Relaxed structures: CuZn on amorphous SiO2

The learned potential PET-MAD made the oxide and the electrode by melting and quenching. DFT then relaxed the atoms toward forces of 0.1 eV/Å.

A periodic stack of oxide and electrode (Cu45O68Si34Zn45), relaxed in r2SCAN:
192
Lattice="10.5 0 0 0 10.5 0 0 0 26.1238" pbc="T T T"
Si 2.13 7.9 0.008
O 1.66 6.35 0.147
O 6.404 8.289 0.074
O 3.868 2.359 0.244
Si 4.936 9.035 0.226
O 8.893 9.415 0.226
O 8.188 3.777 0.465
Si 7.788 8.495 0.94
Si 2.669 3.155 0.974
O 6.358 1.958 1.088
O 1.729 8.872 1.246
O 8.573 7.152 1.475
Si 7.7 2.684 1.633
O 1.681 2.179 1.79
O 4.587 9.191 1.789
O 8.807 1.535 1.996
O 3.304 4.227 2.025
O 7.257 9.235 2.266
Si 1.47 9.444 2.767
O 10.394 9.947 2.764
Si 5.752 9.35 2.858
Si 8.87 6.781 3.022
O 7.296 3.346 3.075
O 2.255 0.268 3.347
Si 9.479 0.724 3.265
Si 1.636 1.796 3.366
O 10.06 5.705 3.492
O 5.736 0.292 3.559
Si 3.423 4.202 3.652
O 7.493 6.289 3.732
O 2.047 8.212 3.676
O 0.105 1.724 3.913
O 5.504 8.126 3.853
O 4.914 3.797 4.105
O 9.508 7.902 4.083
O 2.447 2.973 4.155
O 3.092 5.706 4.198
O 8.31 0.338 4.359
Si 6.426 3.373 4.461
Si 6.741 0.435 4.837
Si 2.595 7.149 4.78
Si 10.21 6.632 4.9
O 6.487 1.966 5.308
Si 7.474 5.994 5.345
O 7.018 4.462 5.507
Si 5.438 8.213 5.456
O 1.171 6.789 5.562
O 3.819 7.841 5.684
O 6.177 9.68 5.798
O 9.011 6.169 5.933
O 6.377 7.003 6.039
Zn 3.89 0.136 8.058
Zn 2.14 2.172 8.218
Zn 4.889 6.019 8.157
Zn 5.893 1.741 8.384
Cu 3.276 8.228 8.447
Zn 0.545 4.109 8.499
Cu 4.15 3.703 8.568
Zn 1.49 10.17 8.558
Cu 2.535 5.737 8.725
Zn 9.259 5.997 8.816
Cu 10.309 1.632 8.912
Zn 0.868 7.676 8.892
Zn 8.504 3.572 9.072
Zn 7.646 8.123 9.147
Cu 9.685 9.694 9.378
Cu 5.925 10.004 9.401
Cu 7.951 1.165 9.615
Cu 6.93 5.743 9.607
Zn 5.279 7.7 9.978
Zn 3.944 1.778 10.069
Cu 6.213 3.395 10.075
Cu 2.364 3.782 10.276
Cu 4.531 5.264 10.442
Cu 3.575 9.772 10.408
Cu 0.726 5.707 10.461
Cu 1.656 1.203 10.656
Zn 2.828 7.27 10.654
Zn 9.562 7.624 10.752
Zn 0.008 3.167 10.863
Zn 1.15 9.288 11.014
Cu 7.796 9.677 11.037
Cu 9.803 0.752 11.229
Cu 8.807 5.185 11.196
Zn 6.076 1.155 11.344
Zn 8.111 2.75 11.615
Cu 7.18 7.304 11.645
Zn 4.396 3.323 11.949
Zn 6.45 4.915 12.027
Zn 5.464 9.253 11.984
Zn 2.697 5.348 12.237
Cu 3.722 0.756 12.367
Cu 4.729 6.846 12.4
Cu 1.002 7.214 12.467
Zn 2.021 2.718 12.58
Cu 3.003 8.79 12.641
Zn 9.663 9.25 12.744
Zn 0.265 4.754 12.809
Cu 1.294 0.277 12.996
Cu 7.955 0.656 13.019
Cu 10.085 2.221 13.192
Zn 9.124 6.713 13.203
Cu 6.276 2.665 13.396
Cu 8.381 4.293 13.595
Cu 7.343 8.836 13.604
Zn 5.627 0.31 14.083
Zn 4.508 4.976 14.052
Zn 6.698 6.457 14.055
Cu 3.95 2.368 14.26
Cu 2.891 7.024 14.286
Cu 5.028 8.335 14.364
Cu 0.983 8.726 14.367
Cu 2.145 4.358 14.488
Zn 9.891 0.277 14.742
Zn 3.136 9.974 14.729
Zn 1.488 1.912 14.934
Cu 8.233 2.202 14.85
Zn 0.574 6.253 14.986
Cu 10.261 3.794 15.098
Cu 9.17 8.186 15.138
Cu 6.593 4.157 15.276
Cu 7.645 10.419 15.605
Zn 8.438 5.739 15.752
Cu 5.977 1.877 15.946
Cu 6.929 8.066 16.044
Zn 4.389 3.725 16.334
Cu 3.087 5.743 16.321
Zn 5.542 6.028 16.31
Cu 1.27 10.453 16.324
Zn 3.509 1.411 16.494
Zn 5.434 10.013 16.545
Cu 4.193 7.922 16.597
Zn 1.688 7.99 16.64
Cu 10.117 1.871 16.65
Zn 1.811 3.562 16.848
Zn 7.873 3.066 17.033
Zn 9.593 9.627 16.998
Cu 9.91 7.065 17.149
Zn 9.918 4.399 17.469
Zn 3.156 9.765 17.653
Zn 1.36 5.821 17.945
O 3.204 10.102 19.813
O 3.214 2.47 19.98
O 4.527 4.963 19.985
O 7.724 0.821 20.077
O 4.922 7.709 20.155
O 9.818 9.512 20.237
O 5.692 2.679 20.525
Si 2.82 1.038 20.62
Si 4.43 9.222 20.552
O 5.483 10.464 20.607
O 1.216 0.956 20.738
Si 4.289 3.498 20.678
Si 6.396 1.291 20.901
Si 8.476 10.171 20.94
Si 4.819 6.259 20.952
Si 0.249 10.328 21.346
O 7.414 9.125 21.603
O 6.12 5.794 21.886
O 3.539 6.332 21.967
O 3.831 8.965 22.039
O 9.417 0.457 22.064
O 3.583 1.011 22.074
O 3.756 3.789 22.208
O 6.946 1.524 22.422
O 1.049 9.417 22.405
Si 3.989 10.235 23.025
Si 3.469 5.15 23.088
Si 6.822 9.015 23.134
O 5.576 10.073 23.438
Si 6.18 6.014 23.541
O 6.161 7.625 23.547
Si 7.294 2.018 23.921
O 8.296 3.289 23.934
O 2.048 5.209 23.866
O 8.208 9.149 23.945
Si 1.302 9.665 23.989
O 4.765 5.386 24.081
O 2.811 10.29 24.152
O 7.416 5.538 24.516
O 0.049 0.005 24.596
O 5.871 2.301 24.662
O 1.313 8.282 24.785
O 8.078 0.983 24.891
Si 8.991 10.166 24.922
Si 8.514 4.423 25.085
O 10.056 5.015 25.069
Si 1.194 5.132 25.272
O 3.727 8.117 25.78
O 5.054 0.076 25.871
Si 5.283 1.674 26.046
O 1.723 3.795 25.977

A periodic stack of oxide and electrode (Cu45O68Si34Zn45), relaxed in r2SCAN:
192
Lattice="10.5 0 0 0 10.5 0 0 0 26.9394" pbc="T T T"
O 0.947 6.298 -0.002
O 3.156 0.416 0.134
O 2.189 3.996 0.656
O 4.811 8.997 0.904
Si 6.199 8.195 1.042
O 9.567 7.974 1.107
Si 0.043 6.697 1.298
O 7.357 9.264 1.377
Si 3.762 10.124 1.382
O 9.697 5.329 1.55
O 1.192 1.76 1.947
O 9.571 0.016 1.988
Si 8.818 9.084 2.044
O 2.508 9.31 2.011
Si 1.942 3.22 2.081
O 6.044 7.06 2.223
O 4.486 0.744 2.31
O 9.391 2.727 2.462
Si 10.257 1.336 2.635
O 0.968 7.17 2.557
Si 9.877 4.258 2.759
O 3.317 2.982 2.89
O 3.49 6.988 2.923
O 0.984 4.143 3.013
Si 2.25 8.043 2.986
Si 4.974 7.39 3.393
Si 4.064 1.7 3.54
O 8.579 8.521 3.553
O 5.07 9.029 3.69
O 9.148 4.992 3.965
O 0.013 0.888 4.186
O 5.299 2.333 4.406
O 3.145 0.81 4.527
O 2.135 8.716 4.459
O 8.01 2.328 4.72
O 6.765 4.613 5.025
O 5.244 7.072 4.988
Si 6.558 2.984 5.134
Si 8.348 8.426 5.165
Si 8.29 5.226 5.297
Si 5.349 8.714 5.295
Si 2.709 9.97 5.337
O 8.365 6.833 5.598
Si 10.391 0.267 5.686
O 6.894 9.05 5.652
O 9.497 9.402 5.781
O 4.099 9.421 6.086
O 1.408 10.431 6.215
Si 8.558 2.581 6.28
O 8.985 4.175 6.387
O 9.681 1.464 6.583
O 6.91 2.593 6.757
Zn 6.178 3.163 8.84
Zn 6.868 5.833 8.919
Cu 5.827 8.148 8.979
Cu 9.451 5.737 9.133
Cu 8.239 7.872 9.123
Cu 7.217 10.153 9.07
Zn 4.506 5.168 9.336
Zn 0.412 7.636 9.316
Zn 5.153 0.851 9.44
Cu 8.611 1.605 9.43
Cu 10.295 3.482 9.385
Zn 1.475 5.34 9.449
Cu 9.558 9.817 9.509
Zn 0.508 1.138 9.872
Zn 3.004 7.261 10.01
Cu 8.039 3.993 10.191
Cu 4.342 2.933 10.532
Cu 2.849 0.884 10.606
Zn 4.268 9.243 10.574
Cu 1.378 9.396 10.7
Zn 1.75 3.131 10.832
Cu 5.336 6.943 10.95
Zn 8.056 6.336 11.112
Zn 6.924 1.927 11.151
Zn 7.039 8.945 11.198
Cu 3.163 5.068 11.319
Cu 9.577 8.208 11.261
Zn 9.461 2.547 11.53
Zn 5.979 4.601 11.512
Zn 10.372 5.011 11.481
Cu 1.313 7.097 11.819
Zn 9.043 0.095 11.896
Cu 4.822 0.742 11.875
Zn 1.124 1.005 12.354
Cu 3.241 2.615 12.663
Zn 2.877 9.56 12.675
Cu 8.271 4.552 12.817
Zn 3.75 7.042 12.79
Cu 5.309 8.926 12.944
Cu 0.365 9.18 13.037
Cu 6.832 0.324 13.121
Cu 5.695 2.672 13.109
Zn 6.61 6.733 13.084
Cu 9.726 6.718 13.175
Zn 1.711 4.996 13.356
Cu 8.253 8.759 13.429
Zn 4.294 4.69 13.513
Zn 0.006 3.132 13.62
Cu 8.166 2.26 13.698
Zn 1.821 7.59 14.218
Zn 4.285 0.678 14.264
Zn 10.107 0.6 14.441
Cu 1.952 1.887 14.565
Zn 6.584 4.459 14.645
Cu 5.034 6.508 14.951
Cu 8.148 6.651 14.997
Cu 4.071 2.945 15.146
Cu 3.933 8.733 15.086
Zn 1.817 9.997 15.127
Cu 9.032 4.37 15.209
Zn 6.417 8.447 15.177
Zn 9.966 8.575 15.312
Cu 6.379 2.024 15.368
Zn 0.207 6.165 15.391
Zn 7.818 10.452 15.382
Cu 0.996 3.904 15.647
Cu 2.839 5.566 15.555
Zn 8.973 2.134 16.108
Zn 5.447 10.434 16.369
Cu 3.192 0.988 16.619
Cu 4.954 4.639 16.612
Cu 1.947 7.798 16.603
Zn 0.84 1.683 16.776
Zn 6.614 6.29 16.975
Cu 8.115 8.242 16.955
Zn 7.323 3.843 17.076
Cu 9.558 10.38 17.103
Zn 2.754 3.498 17.169
Zn 4.071 6.845 17.242
Zn 9.046 5.905 17.34
Zn 5.044 2.403 17.501
Cu 1.19 5.649 17.514
Cu 7.249 1.35 17.597
Cu 10.078 3.735 17.59
Cu 3.656 9.248 17.557
Zn 1.374 9.934 17.704
Cu 10.366 7.976 17.758
Zn 5.841 8.362 18.177
Zn 7.762 9.844 18.714
Cu 5.335 0.259 18.768
O 10.197 3.243 19.649
O 2.007 2.189 20.46
O 4.482 0.947 20.668
Si 0.415 2.163 20.72
O 5.599 5.743 20.666
O 10.384 0.638 20.814
Si 9.699 4.217 20.924
O 8.091 4.324 20.855
O 10.101 8.369 20.888
Si 3.447 2.188 21.159
O 4.141 3.62 21.185
O 10.282 5.705 21.251
Si 7.053 5.456 21.397
O 7.932 6.81 21.515
Si 9.534 7.075 21.715
Si 10.261 9.788 21.71
Si 4.816 4.913 21.877
O 10.414 3.143 21.954
Si 4.43 0.316 22.209
O 3.719 9.375 22.348
O 1.088 9.66 22.634
O 8.886 9.82 22.607
O 3.365 1.513 22.658
O 6.26 4.752 22.684
O 3.7 5.569 22.824
O 5.81 0.424 23.034
O 9.688 7.483 23.311
Si 2.437 9.143 23.353
O 2.357 7.584 23.766
Si 8.747 8.729 23.837
O 7.305 8.036 24.091
O 9.954 1.689 24.151
Si 3.4 6.409 24.184
O 4.803 7.102 24.632
Si 5.907 0.542 24.669
O 2.735 10.006 24.674
O 7.383 1.101 25.076
Si 6.048 8.007 25.119
O 9.17 9.675 25.108
Si 8.993 0.814 25.193
O 4.612 1.396 25.165
O 2.742 5.423 25.306
O 5.65 9.566 25.273
O 1.91 1.881 25.353
Si 0.358 2.329 25.403
Si 3.113 0.821 25.534
O 0.473 3.944 25.629
Si 1.594 4.91 26.362
O 9.824 1.516 26.457
O 6.5 7.458 26.573

A periodic stack of oxide and electrode (Cu45O68Si34Zn45), relaxed in r2SCAN:
192
Lattice="10.5 0 0 0 10.5 0 0 0 27.3691" pbc="T T T"
Si 2.721 5.922 0.129
O 0.401 2.662 0.301
Si 1.383 10.146 0.368
O 1.165 6.085 0.6
Si 0.117 7.331 0.6
O 0.925 8.693 0.851
O 3.59 5.106 1.255
O 5.995 8.869 1.306
Si 3.679 3.468 1.406
O 1.382 0.64 1.64
Si 0.943 2.203 1.771
O 9.502 7.283 1.76
O 2.274 3.046 2.094
O 4.884 2.789 2.234
O 6.657 0.762 2.372
Si 6.492 9.645 2.638
O 10.287 2.411 2.89
O 7.954 9.033 3.102
Si 5.976 2.028 3.158
Si 9.119 7.887 3.206
O 6.946 3.235 3.662
O 5.242 9.443 3.69
O 8.52 6.631 4.017
O 0.031 8.277 3.988
O 2.985 0.594 4.412
Si 10.175 2.89 4.449
O 10.218 4.528 4.448
O 5.464 1.302 4.54
Si 4.484 0.004 4.686
O 3.502 3.1 4.812
O 4.593 5.536 4.802
O 2.086 6.551 4.93
Si 9.259 5.674 5.078
O 0.958 2.245 5.166
O 8.76 2.508 5.237
Si 7.398 3.484 5.217
Si 0.897 7.638 5.23
Si 2.536 1.889 5.369
Si 4.481 4.089 5.626
O 8.011 4.899 5.756
Si 3.433 6.175 5.793
O 5.953 3.477 6.03
O 10.222 6.685 5.983
O 1.649 8.809 6.071
O 4.344 9.809 6.165
O 3.764 7.431 6.732
O 3.495 4.814 6.757
O 2.864 1.623 6.884
Si 3.105 8.931 6.958
Zn 8.177 8.895 7.848
Zn 5.919 9.991 7.943
Zn 9.131 0.626 8.013
Cu 9.678 6.907 8.078
Zn 0.174 9.149 8.546
Zn 2.713 1.845 8.727
Zn 8.2 5.052 8.868
Cu 6.919 7.131 8.97
Zn 0.255 5.061 9.235
Zn 2.578 9.65 9.181
Zn 9.247 2.747 9.293
Zn 5.075 2.757 9.328
Cu 4.67 8.341 9.271
Zn 7.11 1.329 9.355
Cu 0.545 0.851 9.522
Zn 5.443 5.289 9.765
Cu 4.711 0.314 9.985
Cu 0.977 7.3 10.042
Zn 9.025 7.873 10.129
Cu 6.836 9.357 10.132
Zn 3.18 4.08 10.25
Cu 7.036 3.562 10.54
Zn 3.361 6.572 10.64
Zn 0.981 2.908 10.677
Zn 9.009 10.414 10.721
Cu 2.569 0.973 10.948
Cu 9.47 4.374 11.192
Cu 5.698 7.367 11.178
Zn 0.994 9.528 11.173
Zn 7.62 5.898 11.281
Cu 1.351 5.27 11.428
Cu 3.586 8.928 11.466
Zn 6.396 0.763 11.714
Cu 8.647 2.18 11.712
Cu 4.62 2.624 11.752
Cu 9.865 6.654 12.077
Zn 7.927 8.345 12.236
Cu 5.627 4.854 12.291
Cu 0.138 1.08 12.368
Zn 1.814 7.574 12.553
Cu 4.126 0.435 12.721
Zn 3.252 4.697 12.865
Zn 2.454 2.244 13.003
Cu 6.735 2.83 12.976
Cu 4.271 6.945 13.039
Zn 0.269 3.518 13.123
Cu 10.104 8.927 13.131
Zn 5.632 9.079 13.102
Zn 8.31 0.179 13.223
Cu 8.334 4.704 13.443
Cu 6.751 6.701 13.49
Cu 1.748 10.265 13.521
Zn 0.667 5.763 13.925
Cu 6.085 0.816 14.26
Zn 8.96 2.301 14.268
Cu 4.552 2.863 14.282
Cu 3.436 8.865 14.317
Cu 9.081 6.966 14.498
Cu 7.519 8.927 14.71
Zn 5.003 5.171 14.783
Cu 2.184 4.042 14.927
Cu 10.06 0.096 14.968
Cu 2.861 6.472 14.97
Zn 0.918 8.027 15.05
Cu 3.637 0.728 15.06
Zn 1.185 1.819 15.106
Cu 5.332 7.549 15.24
Zn 6.87 3.309 15.33
Cu 9.629 4.432 15.46
Cu 7.258 5.696 15.589
Zn 7.733 0.522 16.149
Cu 5.506 9.729 16.087
Cu 1.7 9.985 16.066
Zn 9.407 8.808 16.329
Cu 0.888 5.888 16.386
Cu 5.496 1.636 16.553
Cu 9.626 2.048 16.665
Zn 3.286 2.63 16.693
Zn 3.322 8.154 16.701
Zn 7.135 7.875 16.896
Cu 1.038 3.542 17.023
Cu 9.153 6.465 16.963
Zn 3.058 5.117 17.096
Zn 3.622 0.134 17.433
Zn 5.301 3.914 17.43
Zn 5.111 6.438 17.375
Zn 1.186 1.167 17.693
Zn 7.502 2.591 17.833
Cu 9.402 4.21 17.825
Zn 7.293 5.324 18.093
O 7.708 1.941 20.142
O 10.162 0.323 20.7
O 10.083 3.006 20.674
Si 9.219 1.647 20.872
O 0.189 8.091 21.023
O 0.759 5.405 21.286
O 5.836 0.598 21.46
Si 6.938 1.78 21.639
Si 10.412 9.545 21.726
Si 0.065 4.027 21.83
Si 0.753 6.886 21.981
O 8.427 1.513 22.309
O 2.229 7.369 22.48
O 3.893 9.445 22.491
O 9.003 9.386 22.479
O 6.253 2.85 22.673
O 1.217 9.764 22.713
O 1.063 3.167 22.791
O 9.302 4.474 22.782
Si 5.183 10.364 22.778
Si 2.523 8.837 23.134
O 10.301 6.791 23.309
O 6.444 9.535 23.362
Si 8.025 9.494 23.74
O 4.718 1.059 23.785
Si 9.712 5.454 24.03
Si 5.577 2.411 24.112
Si 0.946 3.228 24.412
O 8.224 8.179 24.6
O 8.422 0.248 24.66
O 2.74 8.685 24.74
O 4.715 3.611 24.75
O 0.457 4.734 24.79
O 10.353 2.23 25.028
O 2.329 2.789 25.079
O 8.51 5.731 25.075
O 6.604 1.997 25.282
Si 3.496 3.607 25.82
Si 8.412 7.184 25.818
Si 7.623 0.916 25.89
O 2.948 5.093 26.119
O 5.024 8.83 26.104
Si 3.426 8.716 26.218
Si 10.2 1.72 26.549
O 9.83 7.388 26.562
O 0.332 0.231 26.654
O 7.179 7.467 26.825
O 7.035 10.206 26.76
O 8.626 1.701 26.869
O 2.833 9.987 27.034
O 3.211 7.405 27.133
Si 6.302 8.819 27.093
O 3.841 2.907 27.242

A periodic stack of oxide and electrode (Cu45O68Si34Zn45), relaxed in r2SCAN:
192
Lattice="10.5 0 0 0 10.5 0 0 0 26.5758" pbc="T T T"
Si 7.624 3.688 0.125
O 3.732 8.419 0.109
O 6.308 4.622 0.203
O 0.258 2.459 0.617
Si 4.833 5.053 0.709
O 8.927 4.4 0.765
O 8.429 8.602 0.928
O 7.403 2.335 0.992
O 2.805 1.902 1.073
O 0.95 4.918 1.273
Si 10.286 3.798 1.395
O 4.815 6.47 1.506
Si 3.735 7.679 1.571
O 4.281 3.946 1.736
O 2.257 7.116 1.891
O 5.192 1.472 2.014
Si 3.893 2.433 2.128
O 10.124 6.972 2.239
Si 1.034 6.172 2.301
Si 9.305 8.362 2.259
Si 6.7 1.919 2.387
O 10.394 9.529 2.469
O 4.099 8.72 2.74
O 10.092 3.527 2.991
O 7.571 0.776 3.148
O 1.214 0.994 3.449
O 6.562 3.171 3.442
O 8.267 8.481 3.506
O 3.334 2.443 3.644
O 7.626 5.97 3.718
O 1.19 5.49 3.776
Si 0.376 10.183 3.861
Si 0.315 4.208 4.29
Si 7.357 7.469 4.343
Si 4.581 8.937 4.265
Si 2.11 1.836 4.511
O 5.854 7.949 4.514
O 4.987 10.49 4.452
Si 8.174 0.727 4.676
O 9.62 0.114 4.769
O 1.195 9.196 4.823
Si 6.81 3.051 5.048
O 1.229 3.111 5.051
O 8.221 2.262 5.206
Si 8.18 5.435 5.177
O 9.644 4.802 5.253
O 3.526 8.687 5.452
O 2.525 0.792 5.683
O 7.168 10.476 5.711
Si 5.633 0.556 5.835
O 5.646 2.186 5.757
O 7.024 4.473 5.762
O 8.026 6.967 5.818
Si 2.258 9.62 6.046
O 4.948 0.094 7.195
Zn 1.444 6.995 7.647
Cu 8.179 6.838 7.898
Zn 5.298 8.917 8.147
Cu 3.808 6.946 8.291
Cu 1.83 9.335 8.308
Zn 3.572 0.833 8.485
Zn 2.375 4.876 8.46
Zn 5.018 4.876 8.528
Zn 10.137 5.373 8.753
Zn 9.993 0.026 8.858
Zn 8.786 2.857 8.899
Zn 10.129 8.038 8.93
Zn 6.041 2.786 9.044
Cu 7.842 8.959 8.971
Cu 0.676 3.13 9.237
Zn 7.467 4.899 9.306
Cu 6.032 7.035 9.36
Zn 7.502 0.765 9.576
Cu 1.595 0.919 9.901
Zn 3.178 2.909 9.99
Zn 2.406 7.504 10.142
Cu 8.325 6.954 10.334
Cu 3.487 9.81 10.401
Zn 6.051 9.392 10.481
Cu 3.905 5.569 10.609
Cu 5.1 1.258 10.695
Cu 9.632 1.507 10.706
Cu 1.539 4.905 10.722
Cu 0.949 9.26 10.723
Cu 9.511 4.314 10.912
Cu 7.458 2.777 11.13
Zn 0.067 6.75 11.185
Zn 9.042 9.282 11.183
Zn 5.202 3.628 11.43
Zn 6.482 5.835 11.501
Cu 1.054 2.664 11.574
Cu 4.574 7.732 11.552
Zn 7.354 0.559 12.166
Cu 2.985 1.199 12.198
Cu 0.373 0.401 12.452
Zn 2.318 6.574 12.512
Zn 7.092 8.12 12.545
Cu 4.95 10.035 12.513
Zn 2.973 3.819 12.593
Zn 2.675 9.208 12.599
Cu 8.706 5.988 12.65
Zn 9.326 2.755 12.877
Cu 0.48 4.753 13.017
Cu 4.624 5.677 13.014
Zn 0.324 8.436 13.098
Cu 5.478 1.878 13.254
Zn 7.115 3.923 13.309
Cu 8.803 9.757 13.627
Zn 1.062 2.519 13.97
Zn 4.906 7.94 14.062
Cu 6.683 6.125 14.243
Cu 1.758 0.082 14.415
Cu 7.722 1.635 14.421
Cu 6.466 10.014 14.389
Cu 2.766 5.306 14.532
Zn 3.358 2.095 14.57
Cu 0.52 6.514 14.647
Cu 4.997 3.997 14.673
Zn 8.677 7.491 14.671
Cu 9.118 4.89 14.783
Zn 9.968 0.883 14.921
Zn 2.402 8.013 14.977
Zn 4.084 10.186 14.953
Cu 0.05 8.97 15.435
Cu 0.95 4.255 15.684
Zn 5.561 1.88 15.79
Cu 7.276 3.647 15.77
Cu 4.688 6.171 15.796
Cu 6.501 8.018 16.004
Cu 8.229 9.808 16.035
Cu 1.377 1.838 16.348
Zn 9.576 2.96 16.279
Cu 3.219 3.653 16.414
Zn 7.508 5.885 16.573
Cu 2.114 9.874 16.715
Zn 2.379 6.059 16.82
Zn 4.133 8.348 16.84
Cu 5.818 10.228 16.827
Zn 7.732 1.421 16.99
Zn 10.155 5.787 17.022
Zn 3.585 1.205 17.131
Zn 5.434 4.277 17.222
Zn 10.321 0.058 17.311
Zn 8.911 7.911 17.276
Cu 0.917 7.877 17.43
O 5.229 3.764 19.421
O 2.887 2.021 20.376
O 7.79 2.884 20.366
O 0.102 3.041 20.539
Si 3.996 3.263 20.495
Si 6.402 3.71 20.669
O 2.725 4.303 20.781
Si 1.681 3.01 21.026
O 9.413 0.815 21.185
Si 9.18 2.425 21.154
O 6.779 5.196 21.19
O 8.828 6.84 21.343
O 0.294 8.966 21.296
O 5.209 3.047 21.619
Si 9.867 7.841 22.08
Si 7.615 6.152 22.202
Si 10.038 10.187 22.157
O 1.536 2.678 22.604
O 8.842 2.834 22.674
O 9.003 9.073 22.8
O 6.753 7.344 22.888
O 0.196 6.938 23.14
O 0.348 0.332 23.414
O 8.227 5.265 23.404
O 2.502 4.768 23.702
Si 8.877 3.874 23.909
Si 1.464 3.557 23.953
O 5.035 9.098 24.21
O 10.443 4.042 24.26
O 3.365 7.126 24.327
Si 6.393 8.141 24.252
Si 0.451 7.285 24.713
O 1.196 8.722 24.744
Si 2.792 5.756 24.934
Si 0.571 10.194 24.911
O 7.496 9.004 25.005
O 8.002 3.339 25.155
Si 4.335 8.025 25.239
O 2.034 2.881 25.288
O 5.732 7.136 25.377
O 1.326 6.19 25.495
O 9.536 7.428 25.474
O 9.673 10.092 25.707
O 1.555 0.498 25.869
Si 8.766 8.781 25.939
O 3.767 5.157 26.059
Si 1.657 1.948 26.547
